Relaxed structures from a DFT study of S substituting for Al at the coincidence interface of RuAl(110) with Si-terminated 3C-SiC(111)

They can include metastable forms and reference structures, such as a clean host or a free molecule. Learned potentials proposed many of the starting structures, and made any amorphous part.

A periodic cell (Al77C80Ru78SSi80), relaxed in r2SCAN with the first 66 atoms held:
316
Lattice="-8.9482 8.4365 0 -5.9655 -12.6547 0 -0.5415 -0.1772 22.9711" pbc="T T T"
Si -8.289 -10.577 20.204
Si -5.266 -9.76 20.234
Si -10.53 -8.459 20.198
Si -4.512 -6.818 20.2
Si -12.781 -6.377 20.186
Si -9.772 -5.571 20.23
Si -6.78 -4.674 20.187
Si -14.988 -4.277 20.176
Si -3.815 -3.89 20.176
Si -11.979 -3.455 20.225
Si -9.026 -2.583 20.207
Si -6.049 -1.75 20.206
Si -3.044 -0.958 20.249
Si -11.249 -0.465 20.199
Si -8.294 0.38 20.213
Si -5.274 1.254 20.211
Si -10.504 2.497 20.154
Si -7.533 3.328 20.23
Si -9.776 5.386 20.202
Si -7.515 -7.658 20.253
C -7.003 -9.369 20.807
C -9.242 -7.257 20.842
C -3.278 -5.556 20.793
C -11.516 -5.171 20.834
C -8.513 -4.281 20.769
C -5.529 -3.414 20.829
C -2.553 -2.675 20.818
C -10.742 -2.168 20.755
C -12.961 -0.067 20.777
C -10.011 0.809 20.804
C -7.011 1.589 20.839
C -9.258 3.713 20.79
C -6.299 4.602 20.774
C -8.579 6.693 20.828
C -6.235 -6.356 20.936
C -13.73 -3.068 20.883
C -7.768 -1.312 20.882
C -4.812 -0.457 20.858
C -1.851 0.372 20.894
C -4.04 2.533 20.858
Ru -6.372 -0.106 22.499
Ru -6.388 -4.475 22.636
Ru -15.377 -4.432 22.608
Ru -3.488 -0.151 22.619
Ru -9.481 -8.559 22.699
Ru -6.478 -8.618 22.744
Ru -3.326 -4.41 22.695
Ru -9.369 -4.341 22.678
Ru -9.439 -0.077 22.74
Al -11.008 1.851 22.734
Al -10.937 -6.439 22.801
Ru -12.351 -4.352 22.76
Al -4.968 -2.362 22.795
Al -2.024 -2.256 22.817
Al -10.909 -2.214 22.808
Al -7.884 -2.237 22.832
Al -7.847 1.945 22.787
Ru -6.439 4.141 22.818
Al -7.944 6.161 22.79
Al -7.885 -10.7 22.891
Al -7.975 -6.51 22.857
Al -4.991 -6.472 22.894
Al -13.923 -2.303 22.874
Ru -12.575 -0.149 22.872
Al -4.851 2.02 22.853
Ru -9.382 3.953 22.886
Al -7.37 -4.185 1.832
Al -4.388 -4.205 1.837
Ru -5.879 -2.086 1.836
Ru -8.899 2.181 1.823
Ru -8.883 6.319 1.837
Ru -5.905 -10.547 1.912
Al -10.32 -8.413 1.912
Al -7.416 -8.411 1.869
Ru -11.858 -6.308 1.896
Ru -8.898 -6.273 1.891
Ru -5.917 -6.305 1.93
Al -13.358 -4.204 1.903
Al -10.403 -4.172 1.913
Ru -11.873 -2.059 1.889
Ru -8.869 -2.088 1.86
Ru -2.931 -2.065 1.865
Al -10.329 0.019 1.906
Al -7.373 0.027 1.862
Al -4.418 0.019 1.855
Al -1.398 -0.001 1.892
Ru -11.866 2.102 1.903
Ru -5.877 2.128 1.855
Ru -2.894 2.097 1.907
Al -4.484 -8.422 1.994
Al -7.347 4.245 1.996
Al -10.448 4.253 1.96
Al -7.372 -10.546 4.036
Ru -8.864 -8.427 4.006
Ru -5.937 -8.427 4.04
Al -10.373 -6.308 4.008
Al -7.397 -6.301 4.01
Al -4.41 -6.317 4.038
Ru -14.844 -4.215 4
Ru -11.878 -4.203 4.002
Ru -8.874 -4.19 3.971
Ru -5.886 -4.192 3.962
Ru -2.944 -4.201 4.005
Al -13.36 -2.086 4.035
Al -10.381 -2.082 3.994
Al -7.383 -2.081 3.981
Al -4.394 -2.082 4.002
Al -1.427 -2.098 4.002
Ru -11.863 0.03 4.016
Ru -8.877 0.035 3.978
Ru -5.895 0.019 3.963
Ru -2.907 0.011 3.995
Al -10.368 2.135 4.013
Al -7.41 2.132 3.977
Al -4.401 2.119 4.006
Ru -8.89 4.236 4.016
Ru -5.874 4.23 4.013
Al -7.404 6.334 3.993
Al -10.365 -8.429 6.125
Al -4.409 -8.413 6.116
Ru -11.889 -6.318 6.099
Ru -8.864 -6.32 6.098
Ru -5.912 -6.324 6.149
Al -13.374 -4.196 6.109
Al -10.37 -4.199 6.052
Al -7.389 -4.197 6.054
Al -4.409 -4.209 6.113
Ru -11.864 -2.077 6.143
Ru -8.896 -2.082 6.087
Ru -5.888 -2.107 6.095
Al -10.375 0.032 6.104
Al -7.391 0.017 6.074
Al -4.399 -0.001 6.072
Al -1.415 0.004 6.122
Ru -8.887 2.146 6.144
Ru -5.921 2.123 6.082
Ru -2.899 2.107 6.117
Al -10.385 4.235 6.114
Al -7.362 4.229 6.121
Ru -8.882 6.326 6.146
Ru -5.894 -10.526 6.17
Al -7.422 -8.435 6.173
Ru -2.899 -2.103 6.155
Ru -11.861 2.143 6.15
Al -10.355 -6.264 8.086
Ru -8.89 -4.199 8.138
Al -7.407 -2.099 8.124
Al -4.44 2.038 8.064
Al -7.387 -10.551 8.245
Ru -5.935 -4.254 8.194
Ru -14.849 -4.238 8.25
Ru -11.843 -4.195 8.17
Al -4.398 -2.141 8.239
Al -10.385 -2.05 8.233
Ru -8.877 0.048 8.195
Ru -5.88 -0.025 8.159
Ru -11.878 0.083 8.247
Al -7.363 2.13 8.231
Ru -8.862 4.255 8.229
Ru -8.942 -8.45 8.321
Ru -5.895 -8.385 8.253
Al -7.433 -6.344 8.272
Al -4.414 -6.297 8.289
Ru -2.899 -4.195 8.271
Al -13.322 -2.079 8.279
Al -1.413 -2.098 8.338
Ru -2.926 -0.042 8.252
Al -10.361 2.142 8.313
Ru -5.853 4.239 8.302
Al -7.384 6.361 8.267
Al -7.316 -8.515 10.237
Al -7.532 -4.236 10.185
Al -4.509 -4.21 10.156
Al -13.214 -4.145 10.191
Al -10.321 -4.117 10.194
Al -7.292 0.034 10.19
Al -10.384 0.071 10.23
Al -10.275 4.203 10.221
Al -7.459 4.282 10.235
Al -4.413 -8.451 10.287
Ru -11.787 -6.382 10.302
Ru -9.093 -6.365 10.322
Ru -8.832 -2.064 10.289
Ru -5.992 -2.131 10.259
Al -4.456 -0.111 10.27
Al -1.498 0.054 10.261
Ru -5.722 2.108 10.286
Ru -2.994 2.162 10.3
Ru -5.862 -10.579 10.373
S -10.502 -8.46 10.473
Ru -11.801 -2.06 10.456
Ru -8.772 2.079 10.528
Ru -11.962 2.204 10.639
Ru -6.074 -6.288 10.817
Ru -2.89 -2.295 10.846
Ru -8.814 6.539 10.766
Si -12.721 -6.37 12.526
Si -10.404 2.408 12.528
Si -8.301 -10.527 12.574
Si -5.366 -9.772 12.586
Si -4.507 -6.825 12.605
Si -9.75 -5.51 12.566
Si -15.003 -4.177 12.61
Si -3.852 -3.774 12.647
Si -11.998 -3.292 12.62
Si -9.044 -2.536 12.619
Si -6.075 -1.652 12.573
Si -11.32 -0.581 12.636
Si -5.366 1.334 12.599
Si -7.618 3.25 12.61
Si -7.589 -7.571 12.654
Si -6.78 -4.618 12.673
Si -3.122 -0.773 12.695
Si -8.343 0.48 12.65
Si -9.807 5.441 12.657
Si -10.554 -8.473 12.764
C -3.28 -5.503 13.131
C -6.284 -6.344 13.203
C -11.508 -5.057 13.198
C -2.585 -2.514 13.21
C -6.342 4.583 13.238
C -8.519 6.728 13.156
C -7.076 -9.272 13.282
C -9.312 -7.196 13.301
C -8.523 -4.242 13.273
C -5.552 -3.362 13.291
C -13.749 -2.983 13.317
C -7.796 -1.248 13.269
C -4.845 -0.377 13.277
C -13.044 -0.073 13.272
C -1.826 0.434 13.272
C -10.082 0.745 13.308
C -4.069 2.519 13.323
C -9.32 3.766 13.294
C -10.731 -2.168 13.406
C -7.065 1.652 13.373
Si -3.3 -5.536 15.104
Si -11.519 -5.086 15.12
Si -6.32 4.597 15.149
Si -8.537 6.712 15.121
Si -7.063 -9.295 15.169
Si -9.293 -7.201 15.192
Si -6.287 -6.366 15.153
Si -8.535 -4.245 15.162
Si -5.56 -3.389 15.167
Si -13.761 -2.984 15.179
Si -2.596 -2.545 15.157
Si -10.761 -2.153 15.23
Si -7.799 -1.275 15.165
Si -4.83 -0.414 15.167
Si -13.025 -0.056 15.159
Si -1.829 0.414 15.166
Si -10.046 0.779 15.176
Si -7.054 1.658 15.211
Si -4.065 2.509 15.2
Si -9.304 3.756 15.163
C -5.037 -5.103 15.735
C -11.044 4.188 15.747
C -6.55 -10.991 15.795
C -8.781 -8.885 15.827
C -5.801 -8.051 15.791
C -11.038 -6.782 15.771
C -8.021 -5.945 15.779
C -13.265 -4.691 15.761
C -10.267 -3.858 15.817
C -7.287 -2.981 15.789
C -4.313 -2.121 15.779
C -12.512 -1.734 15.815
C -1.328 -1.302 15.751
C -9.518 -0.886 15.831
C -6.547 -0.031 15.828
C -3.558 0.812 15.812
C -11.782 1.221 15.767
C -8.804 2.066 15.796
C -5.803 2.924 15.813
C -8.052 5.022 15.764
Si -6.546 -10.996 17.684
Si -8.779 -8.885 17.711
Si -5.792 -8.063 17.697
Si -11.031 -6.79 17.673
Si -8.024 -5.955 17.688
Si -5.042 -5.114 17.651
Si -13.26 -4.689 17.664
Si -10.269 -3.853 17.704
Si -7.287 -2.989 17.68
Si -4.31 -2.145 17.681
Si -12.504 -1.735 17.696
Si -1.328 -1.317 17.674
Si -9.52 -0.884 17.697
Si -6.544 -0.031 17.706
Si -3.559 0.807 17.701
Si -11.769 1.213 17.664
Si -8.784 2.06 17.68
Si -5.797 2.926 17.691
Si -11.033 4.172 17.657
Si -8.044 5.008 17.672
C -8.277 -10.591 18.322
C -5.286 -9.766 18.32
C -10.516 -8.469 18.301
C -7.511 -7.631 18.339
C -4.549 -6.795 18.3
C -12.775 -6.377 18.292
C -9.767 -5.55 18.319
C -6.769 -4.693 18.287
C -15.005 -4.263 18.289
C -3.814 -3.844 18.275
C -12.015 -3.441 18.312
C -9.007 -2.58 18.314
C -6.037 -1.729 18.318
C -3.062 -0.895 18.332
C -11.254 -0.469 18.292
C -8.276 0.373 18.323
C -5.285 1.234 18.324
C -10.524 2.478 18.27
C -7.533 3.313 18.309
C -9.779 5.425 18.285

A periodic cell (Al77C80Ru78SSi80), relaxed in r2SCAN with the first 66 atoms held:
316
Lattice="-8.9482 8.4365 0 -5.9655 -12.6547 0 -0.5415 -0.1772 22.9711" pbc="T T T"
Si -8.289 -10.577 20.204
Si -5.266 -9.76 20.234
Si -10.53 -8.459 20.198
Si -4.512 -6.818 20.2
Si -12.781 -6.377 20.186
Si -9.772 -5.571 20.23
Si -6.78 -4.674 20.187
Si -14.988 -4.277 20.176
Si -3.815 -3.89 20.176
Si -11.979 -3.455 20.225
Si -9.026 -2.583 20.207
Si -6.049 -1.75 20.206
Si -3.044 -0.958 20.249
Si -11.249 -0.465 20.199
Si -8.294 0.38 20.213
Si -5.274 1.254 20.211
Si -10.504 2.497 20.154
Si -7.533 3.328 20.23
Si -9.776 5.386 20.202
Si -7.515 -7.658 20.253
C -7.003 -9.369 20.807
C -9.242 -7.257 20.842
C -3.278 -5.556 20.793
C -11.516 -5.171 20.834
C -8.513 -4.281 20.769
C -5.529 -3.414 20.829
C -2.553 -2.675 20.818
C -10.742 -2.168 20.755
C -12.961 -0.067 20.777
C -10.011 0.809 20.804
C -7.011 1.589 20.839
C -9.258 3.713 20.79
C -6.299 4.602 20.774
C -8.579 6.693 20.828
C -6.235 -6.356 20.936
C -13.73 -3.068 20.883
C -7.768 -1.312 20.882
C -4.812 -0.457 20.858
C -1.851 0.372 20.894
C -4.04 2.533 20.858
Ru -6.372 -0.106 22.499
Ru -6.388 -4.475 22.636
Ru -15.377 -4.432 22.608
Ru -3.488 -0.151 22.619
Ru -9.481 -8.559 22.699
Ru -6.478 -8.618 22.744
Ru -3.326 -4.41 22.695
Ru -9.369 -4.341 22.678
Ru -9.439 -0.077 22.74
Al -11.008 1.851 22.734
Al -10.937 -6.439 22.801
Ru -12.351 -4.352 22.76
Al -4.968 -2.362 22.795
Al -2.024 -2.256 22.817
Al -10.909 -2.214 22.808
Al -7.884 -2.237 22.832
Al -7.847 1.945 22.787
Ru -6.439 4.141 22.818
Al -7.944 6.161 22.79
Al -7.885 -10.7 22.891
Al -7.975 -6.51 22.857
Al -4.991 -6.472 22.894
Al -13.923 -2.303 22.874
Ru -12.575 -0.149 22.872
Al -4.851 2.02 22.853
Ru -9.382 3.953 22.886
Al -7.368 -4.179 1.831
Al -4.389 -4.199 1.837
Ru -5.879 -2.08 1.833
Ru -8.9 2.188 1.819
Ru -8.884 6.326 1.835
Ru -5.903 -10.541 1.911
Al -10.319 -8.405 1.906
Al -7.413 -8.404 1.863
Ru -11.857 -6.299 1.896
Ru -8.896 -6.265 1.89
Ru -5.916 -6.297 1.932
Al -13.357 -4.198 1.898
Al -10.402 -4.165 1.91
Ru -11.872 -2.053 1.888
Ru -8.868 -2.08 1.857
Ru -2.931 -2.058 1.861
Al -10.33 0.026 1.907
Al -7.375 0.034 1.858
Al -4.422 0.025 1.85
Al -1.393 0.005 1.884
Ru -11.867 2.11 1.904
Ru -5.877 2.134 1.853
Ru -2.892 2.102 1.905
Al -4.475 -8.414 1.987
Al -10.453 4.261 1.957
Al -7.35 4.255 1.99
Al -7.368 -10.531 4.038
Ru -8.86 -8.412 3.989
Ru -5.922 -8.412 4.023
Al -10.371 -6.293 4.007
Al -7.394 -6.286 4.018
Al -4.409 -6.3 4.044
Ru -14.84 -4.202 3.992
Ru -11.876 -4.187 3.998
Ru -8.875 -4.172 3.969
Ru -5.886 -4.176 3.962
Ru -2.946 -4.187 4.008
Al -13.356 -2.073 4.038
Al -10.386 -2.065 3.986
Al -7.382 -2.067 3.977
Al -4.392 -2.068 3.993
Al -1.426 -2.086 4.003
Ru -11.861 0.043 4.021
Ru -8.875 0.05 3.978
Ru -5.899 0.033 3.956
Ru -2.902 0.022 3.978
Al -10.375 2.148 4.009
Al -7.409 2.148 3.979
Al -4.396 2.133 3.999
Ru -8.9 4.248 4.005
Ru -5.876 4.245 3.996
Al -7.402 6.346 3.994
Al -10.364 -8.409 6.075
Al -7.376 -8.409 6.113
Al -4.414 -8.389 6.117
Ru -11.882 -6.289 6.101
Ru -8.869 -6.289 6.102
Al -13.365 -4.179 6.102
Al -10.37 -4.177 6.057
Al -7.389 -4.172 6.05
Al -4.408 -4.185 6.122
Ru -5.874 -2.071 6.082
Ru -8.911 -2.047 6.077
Al -7.396 0.043 6.086
Al -4.39 0.026 6.05
Al -1.409 0.021 6.097
Al -10.369 0.055 6.114
Ru -5.9 2.131 6.073
Ru -2.9 2.12 6.115
Ru -8.906 2.151 6.132
Al -7.394 4.244 6.066
Al -10.387 4.252 6.123
Ru -8.881 6.349 6.145
Ru -5.885 -10.514 6.168
Ru -5.905 -6.285 6.158
Ru -11.86 -2.054 6.152
Ru -2.899 -2.086 6.156
Ru -11.863 2.163 6.16
Al -7.425 -2.133 8.028
Ru -8.895 -4.19 8.143
Al -4.432 2.135 8.127
Al -7.38 2.215 8.135
Al -7.386 -10.528 8.241
Ru -8.876 -8.414 8.164
Al -10.356 -6.301 8.152
Ru -14.848 -4.219 8.232
Ru -11.842 -4.177 8.172
Ru -5.937 -4.207 8.213
Al -4.412 -2.109 8.244
Al -10.375 -2.028 8.243
Ru -5.893 0.02 8.195
Ru -2.923 -0.023 8.207
Ru -11.861 0.11 8.245
Ru -8.865 4.282 8.24
Ru -5.915 4.267 8.164
Ru -5.888 -8.362 8.256
Al -7.416 -6.308 8.279
Al -4.419 -6.269 8.305
Ru -2.912 -4.174 8.298
Al -13.321 -2.054 8.286
Al -1.416 -2.087 8.336
Ru -8.811 0.069 8.322
Al -10.351 2.166 8.313
Al -7.386 6.383 8.284
S -7.236 0.146 10.043
Al -10.404 -8.44 10.121
Al -7.432 -8.48 10.192
Al -7.5 -4.167 10.195
Al -13.255 -4.117 10.184
Al -10.296 -4.06 10.197
Al -4.573 -4.133 10.186
Ru -6.092 -1.931 10.23
Al -1.459 0.058 10.239
Al -10.235 4.216 10.231
Al -7.34 4.256 10.209
Al -4.424 -8.419 10.284
Ru -8.804 -2.014 10.287
Al -4.307 -0.092 10.274
Al -10.484 0.107 10.273
Ru -5.806 1.993 10.316
Ru -2.966 2.121 10.318
Ru -5.878 -10.531 10.368
Ru -11.804 -6.295 10.351
Ru -9.046 -6.289 10.368
Ru -11.811 -2.05 10.456
Ru -8.74 1.994 10.536
Ru -11.957 2.29 10.679
Ru -6.066 -6.27 10.822
Ru -2.917 -2.29 10.844
Ru -8.829 6.505 10.755
Si -10.404 2.394 12.541
Si -8.308 -10.545 12.593
Si -5.369 -9.778 12.587
Si -4.515 -6.837 12.617
Si -12.734 -6.392 12.552
Si -9.752 -5.519 12.575
Si -15.01 -4.197 12.618
Si -12.004 -3.307 12.615
Si -9.045 -2.543 12.61
Si -6.053 -1.699 12.592
Si -5.345 1.319 12.624
Si -7.609 3.242 12.612
Si -10.562 -8.499 12.676
Si -7.597 -7.587 12.654
Si -6.786 -4.644 12.682
Si -3.842 -3.803 12.659
Si -3.114 -0.786 12.703
Si -11.328 -0.594 12.65
Si -8.355 0.474 12.677
Si -9.803 5.425 12.665
C -3.28 -5.524 13.144
C -6.289 -6.364 13.21
C -11.513 -5.07 13.197
C -2.582 -2.534 13.212
C -7.79 -1.251 13.241
C -8.524 6.714 13.168
C -7.078 -9.285 13.285
C -9.317 -7.213 13.298
C -8.525 -4.243 13.279
C -5.547 -3.393 13.3
C -13.754 -2.996 13.31
C -4.842 -0.403 13.28
C -13.048 -0.083 13.279
C -1.823 0.416 13.289
C -10.09 0.734 13.326
C -4.068 2.502 13.346
C -9.317 3.747 13.294
C -6.347 4.567 13.251
C -10.731 -2.183 13.401
C -7.062 1.635 13.368
Si -3.3 -5.548 15.113
Si -11.521 -5.098 15.123
Si -8.54 6.701 15.131
Si -7.064 -9.305 15.171
Si -9.295 -7.214 15.185
Si -6.29 -6.378 15.159
Si -8.536 -4.252 15.165
Si -5.557 -3.405 15.173
Si -13.763 -2.994 15.177
Si -2.596 -2.555 15.162
Si -10.761 -2.165 15.228
Si -7.797 -1.283 15.155
Si -4.829 -0.426 15.174
Si -13.028 -0.065 15.165
Si -1.829 0.402 15.176
Si -10.049 0.771 15.189
Si -7.054 1.648 15.213
Si -4.065 2.5 15.208
Si -9.302 3.746 15.166
Si -6.319 4.586 15.15
C -5.037 -5.116 15.742
C -11.043 4.178 15.749
C -6.549 -11 15.798
C -8.781 -8.893 15.831
C -5.802 -8.061 15.796
C -11.038 -6.791 15.771
C -8.024 -5.953 15.778
C -13.265 -4.7 15.763
C -10.268 -3.867 15.818
C -7.285 -2.986 15.787
C -4.313 -2.133 15.783
C -12.512 -1.744 15.813
C -1.329 -1.313 15.76
C -9.516 -0.898 15.827
C -6.548 -0.041 15.826
C -3.558 0.8 15.819
C -11.784 1.211 15.776
C -8.803 2.057 15.8
C -5.806 2.914 15.817
C -8.053 5.013 15.769
Si -6.546 -11.001 17.686
Si -8.779 -8.89 17.712
Si -5.793 -8.069 17.7
Si -11.031 -6.796 17.673
Si -8.025 -5.96 17.688
Si -5.043 -5.121 17.655
Si -13.26 -4.694 17.666
Si -10.27 -3.859 17.704
Si -7.287 -2.993 17.68
Si -4.31 -2.151 17.685
Si -12.504 -1.741 17.696
Si -1.329 -1.324 17.68
Si -9.519 -0.891 17.696
Si -6.545 -0.037 17.707
Si -3.559 0.801 17.705
Si -11.77 1.207 17.67
Si -8.784 2.055 17.683
Si -5.798 2.92 17.693
Si -11.033 4.167 17.659
Si -8.044 5.003 17.675
C -8.277 -10.596 18.323
C -5.285 -9.77 18.321
C -10.517 -8.475 18.302
C -7.511 -7.634 18.34
C -4.55 -6.8 18.303
C -12.775 -6.381 18.292
C -9.768 -5.554 18.32
C -6.77 -4.697 18.286
C -15.005 -4.268 18.29
C -3.814 -3.85 18.276
C -12.015 -3.446 18.312
C -9.007 -2.585 18.314
C -6.037 -1.733 18.319
C -3.063 -0.901 18.335
C -11.253 -0.475 18.291
C -8.276 0.368 18.322
C -5.286 1.229 18.325
C -10.524 2.473 18.271
C -7.533 3.309 18.311
C -9.779 5.42 18.288
